Relaxed point defects in AlAs (P42/mnm)

Each is one defect in a periodic cell, named by the atoms that it adds and removes. Nearby atoms may have rearranged, and its site needn't be the most stable one. Unless it was free, the lattice is the bulk crystal's, which may come from another functional.

One Al vacancy (Al31As32, net moment 3 μB), relaxed in r2SCAN:
63
Lattice="6.8926 6.8926 -8.0705 13.7852 0 -16.1411 -13.7852 -13.7852 0" pbc="T T T"
Al 5.705 -8.075 -22.197
Al 8.068 -5.682 -22.179
Al 12.575 -1.175 -22.179
Al 14.968 1.188 -22.197
Al 9.145 -2.252 -20.232
Al 16.038 4.64 -20.121
Al 5.682 -8.068 -18.173
Al 8.075 -5.705 -18.156
As 5.602 -5.596 -18.162
As 8.179 -1.287 -18.18
Al 12.597 -1.182 -18.156
Al 14.96 1.211 -18.173
As 12.489 1.291 -18.162
As 15.113 5.565 -18.048
Al 4.626 -4.631 -16.141
Al 9.151 -2.258 -16.141
As 4.743 -2.157 -16.141
As 9.05 2.149 -16.141
Al 11.524 2.267 -16.141
As 1.328 -8.22 -14.235
As -1.296 -12.494 -14.121
Al -1.141 -8.104 -14.142
Al 1.211 -5.751 -14.142
As 5.602 -5.596 -14.121
As 8.179 -1.287 -14.102
Al 5.704 -1.179 -14.121
Al 8.072 1.188 -14.121
Al -2.269 -11.516 -12.106
As -2.153 -9.044 -12.116
As 2.152 -4.74 -12.116
Al 4.624 -4.624 -12.106
Al 2.26 -2.26 -12.106
As 4.74 -2.152 -12.096
As 9.044 2.153 -12.096
Al 9.152 4.633 -12.106
Al -1.188 -8.072 -10.091
Al 1.179 -5.704 -10.091
As -1.299 -5.593 -10.076
As 1.276 -1.292 -10.086
Al 5.751 -1.211 -10.069
Al 8.104 1.141 -10.069
As 5.623 1.269 -10.088
As 8.184 5.617 -10.086
As -4.737 -11.608 -8.071
Al -4.626 -9.141 -8.071
As -4.736 -4.765 -8.071
Al -2.295 -4.598 -8.071
Al 2.248 -2.267 -8.071
As -2.127 -2.157 -8.071
As 4.715 -2.156 -8.071
As 2.167 2.155 -8.071
Al 4.648 2.244 -8.071
As 4.738 4.726 -8.071
As -8.162 -12.516 -6.054
As -5.601 -8.168 -6.055
As -1.299 -5.593 -6.065
As 1.276 -1.292 -6.055
Al -9.144 -11.534 -4.04
As -9.053 -9.057 -4.046
As -4.729 -4.732 -4.024
Al -2.251 -4.641 -4.031
As -2.161 -2.164 -4.024
As 2.164 2.161 -4.046
